Relaxed surfaces of Ba3IrTiO7 (Cmcm)

Miller indices refer to the conventional cell with roughly a = 5.7 Å, b = 21.4 Å, c = 5.7 Å. A slab's termination, or an adsorbate's site, needn't be the most stable one. Unless it was free, the lattice is the bulk crystal's, which may come from another functional.

A (010) slab (6 Ba, 2 Ir, 14 O and 2 Ti atoms, net moment 2 μB), relaxed in r2SCAN:
24
Lattice="5.6777 0 0 0 5.678 0 0 0 23.8515" pbc="T T F"
O 0 4.259 7.911
Ba 0 1.42 8.033
O 2.839 1.42 7.972
Ba 2.839 4.259 8.033
O 1.435 0.017 9.895
O 4.242 0.017 9.895
Ti 2.839 1.42 9.86
O 1.435 2.822 9.895
O 4.242 2.822 9.895
Ir 0 4.259 9.916
Ba 0 1.42 11.926
O 2.839 1.42 11.917
O 0 4.259 11.934
Ba 2.839 4.259 11.926
Ir 2.839 1.42 13.935
O 1.403 2.856 13.957
O 4.274 2.856 13.957
Ti 0 4.259 13.992
O 1.403 5.661 13.957
O 4.274 5.661 13.957
Ba 0 1.42 15.819
Ba 2.839 4.259 15.818
O 2.839 1.42 15.94
O 0 4.259 15.88

A (010) slab with H added as an adsorbate (12 Ba, 1 H, 4 Ir, 28 O and 4 Ti atoms, net moment 3 μB), relaxed in r2SCAN with the first 28 atoms held:
49
Lattice="5.6777 5.678 0 -5.6777 5.678 0 0 0 23.8515" pbc="T T F"
O 0 4.259 6.661
O -2.839 7.098 6.722
O 2.839 7.098 6.722
O 0 9.937 6.661
Ba 0 1.42 6.783
Ba -2.839 4.259 6.783
Ba 2.839 4.259 6.783
Ba 0 7.098 6.783
O -1.435 2.822 8.645
O 1.435 2.822 8.645
O -4.242 5.695 8.645
O -1.435 5.695 8.645
O 1.435 5.695 8.645
O 4.242 5.695 8.645
Ti -2.839 7.098 8.61
Ti 2.839 7.098 8.61
O -1.435 8.5 8.645
O 1.435 8.5 8.645
Ir 0 4.259 8.666
Ir 0 9.937 8.666
Ba 0 1.42 10.676
Ba -2.839 4.259 10.676
O 0 4.259 10.684
Ba 2.839 4.259 10.676
O -2.839 7.098 10.667
Ba 0 7.098 10.676
O 2.839 7.098 10.667
O 0 9.937 10.684
Ti 0.001 4.258 12.49
O -4.275 5.661 12.716
O 4.274 5.662 12.716
Ir -2.839 7.097 12.718
Ir 2.839 7.098 12.718
O -1.403 8.533 12.716
O 1.403 8.534 12.715
Ti 0.001 9.937 12.725
O -1.369 2.89 12.772
O 1.369 2.89 12.773
O -1.368 5.627 12.773
O 1.368 5.627 12.774
Ba -0.001 1.388 14.589
Ba -2.871 4.258 14.589
Ba 2.87 4.258 14.589
Ba -0.001 7.13 14.588
O 0 9.937 14.64
O -2.839 7.097 14.737
O 2.837 7.098 14.737
O -0.004 4.257 15.331
H 0.004 4.267 16.294

A (010) slab (12 Ba, 4 Ir, 28 O and 4 Ti atoms, net moment 4 μB), relaxed in r2SCAN with the first 28 atoms held:
48
Lattice="5.6777 5.678 0 -5.6777 5.678 0 0 0 23.8515" pbc="T T F"
O 0 4.259 6.661
O -2.839 7.098 6.722
O 2.839 7.098 6.722
O 0 9.937 6.661
Ba 0 1.42 6.783
Ba -2.839 4.259 6.783
Ba 2.839 4.259 6.783
Ba 0 7.098 6.783
O -1.435 2.822 8.645
O 1.435 2.822 8.645
O -4.242 5.695 8.645
O -1.435 5.695 8.645
O 1.435 5.695 8.645
O 4.242 5.695 8.645
Ti -2.839 7.098 8.61
Ti 2.839 7.098 8.61
O -1.435 8.5 8.645
O 1.435 8.5 8.645
Ir 0 4.259 8.666
Ir 0 9.937 8.666
Ba 0 1.42 10.676
Ba -2.839 4.259 10.676
O 0 4.259 10.684
Ba 2.839 4.259 10.676
O -2.839 7.098 10.667
Ba 0 7.098 10.676
O 2.839 7.098 10.667
O 0 9.937 10.684
O -1.403 2.855 12.707
O 1.403 2.855 12.706
Ti 0 4.258 12.742
O -4.275 5.662 12.706
O -1.403 5.661 12.707
O 1.403 5.661 12.707
O 4.274 5.662 12.706
Ir -2.839 7.098 12.685
Ir 2.838 7.097 12.686
O -1.404 8.533 12.705
O 1.402 8.533 12.706
Ti -0.001 9.937 12.742
Ba 0 1.421 14.57
Ba -2.839 4.258 14.569
O 0 4.257 14.631
Ba 2.838 4.258 14.569
Ba -0.001 7.097 14.568
O -0.001 9.937 14.63
O -2.839 7.097 14.691
O 2.838 7.097 14.691

A (010) slab with CO added as an adsorbate (12 Ba, 1 C, 4 Ir, 29 O and 4 Ti atoms, net moment 4 μB), relaxed in r2SCAN with the first 28 atoms held:
50
Lattice="5.6777 5.678 0 -5.6777 5.678 0 0 0 23.8515" pbc="T T F"
O 0 4.259 6.661
O -2.839 7.098 6.722
O 2.839 7.098 6.722
O 0 9.937 6.661
Ba 0 1.42 6.783
Ba -2.839 4.259 6.783
Ba 2.839 4.259 6.783
Ba 0 7.098 6.783
O -1.435 2.822 8.645
O 1.435 2.822 8.645
O -4.242 5.695 8.645
O -1.435 5.695 8.645
O 1.435 5.695 8.645
O 4.242 5.695 8.645
Ti -2.839 7.098 8.61
Ti 2.839 7.098 8.61
O -1.435 8.5 8.645
O 1.435 8.5 8.645
Ir 0 4.259 8.666
Ir 0 9.937 8.666
Ba 0 1.42 10.676
Ba -2.839 4.259 10.676
O 0 4.259 10.684
Ba 2.839 4.259 10.676
O -2.839 7.098 10.667
Ba 0 7.098 10.676
O 2.839 7.098 10.667
O 0 9.937 10.684
Ti -0.002 4.261 12.561
O -1.385 2.874 12.728
O 1.402 2.857 12.701
O 1.385 5.644 12.726
O -4.278 5.66 12.7
O -1.402 5.661 12.683
O 4.268 5.668 12.701
Ir -2.84 7.098 12.673
Ir 2.84 7.096 12.694
O -1.402 8.536 12.702
O 1.412 8.524 12.704
Ti -0.005 9.942 12.737
Ba -2.865 4.274 14.634
O -2.825 7.083 14.631
Ba -0.016 7.123 14.633
O 0.001 9.936 14.62
Ba 0.03 1.398 14.656
Ba 2.862 4.228 14.656
O -0.013 4.274 14.681
O 2.84 7.094 14.663
C -0.07 4.318 16.064
O 0.73 3.523 16.604

A (010) slab with CO added as an adsorbate (12 Ba, 1 C, 4 Ir, 29 O and 4 Ti atoms, net moment 4 μB), relaxed in r2SCAN with the first 28 atoms held:
50
Lattice="5.6777 5.678 0 -5.6777 5.678 0 0 0 23.8515" pbc="T T F"
O 0 4.259 6.661
O -2.839 7.098 6.722
O 2.839 7.098 6.722
O 0 9.937 6.661
Ba 0 1.42 6.783
Ba -2.839 4.259 6.783
Ba 2.839 4.259 6.783
Ba 0 7.098 6.783
O -1.435 2.822 8.645
O 1.435 2.822 8.645
O -4.242 5.695 8.645
O -1.435 5.695 8.645
O 1.435 5.695 8.645
O 4.242 5.695 8.645
Ti -2.839 7.098 8.61
Ti 2.839 7.098 8.61
O -1.435 8.5 8.645
O 1.435 8.5 8.645
Ir 0 4.259 8.666
Ir 0 9.937 8.666
Ba 0 1.42 10.676
Ba -2.839 4.259 10.676
O 0 4.259 10.684
Ba 2.839 4.259 10.676
O -2.839 7.098 10.667
Ba 0 7.098 10.676
O 2.839 7.098 10.667
O 0 9.937 10.684
O -1.416 2.842 12.718
O 1.4 2.852 12.731
O -4.274 5.662 12.681
O -1.406 5.659 12.731
O 1.406 5.665 12.696
O 4.266 5.665 12.707
Ir -2.843 7.094 12.67
Ir 2.833 7.092 12.68
O -1.407 8.53 12.746
O 1.407 8.525 12.707
Ti 0.001 4.259 12.786
Ti 0.008 9.945 12.761
O 0.002 4.26 14.636
Ba 2.86 4.303 14.647
Ba 0.046 7.118 14.646
O 0.03 9.967 14.604
Ba -0.072 1.395 14.652
Ba -2.863 4.187 14.653
O 2.82 7.078 14.686
O -3.042 6.894 14.788
C -2.827 7.104 16.152
O -1.972 7.963 16.434
